Relaxed crystal structures

LiTiCoSn (F-43m), relaxed in r2SCAN:
{"group": "F-43m", "cell": {"a": 6.065}, "sites": [["Li", "4a", 0, 0, 0], ["Ti", "4c", 0.25, 0.25, 0.25], ["Co", "4b", 0.5, 0.5, 0.5], ["Sn", "4d", 0.75, 0.75, 0.75]]}

TiSb (P63/mmc), no spin, relaxed in r2SCAN:
{"group": "P6_3/mmc", "cell": {"a": 4.057, "c": 6.182}, "sites": [["Ti", "2a", 0, 0, 0], ["Sb", "2c", "1/3", "2/3", 0.25]]}

Hf2TiN3 (P63/mmc), relaxed in r2SCAN:
{"group": "P6_3/mmc", "cell": {"a": 3.135, "c": 15.609}, "sites": [["Ti", "2a", 0, 0, 0], ["Hf", "4f", "1/3", "2/3", 0.1579], ["N", "4f", "1/3", "2/3", 0.5778], ["N", "2b", 0, 0, 0.25]]}

Hf2TiN3 (P63mc), relaxed in r2SCAN:
{"group": "P6_3mc", "cell": {"a": 3.123, "c": 15.536}, "sites": [["N", "2a", 0, 0, 0], ["Ti", "2b", "1/3", "2/3", 0.079], ["N", "2b", "1/3", "2/3", 0.6541], ["Hf", "2a", 0, 0, 0.2419], ["N", "2b", "1/3", "2/3", 0.8333], ["Hf", "2b", "1/3", "2/3", 0.4158]]}
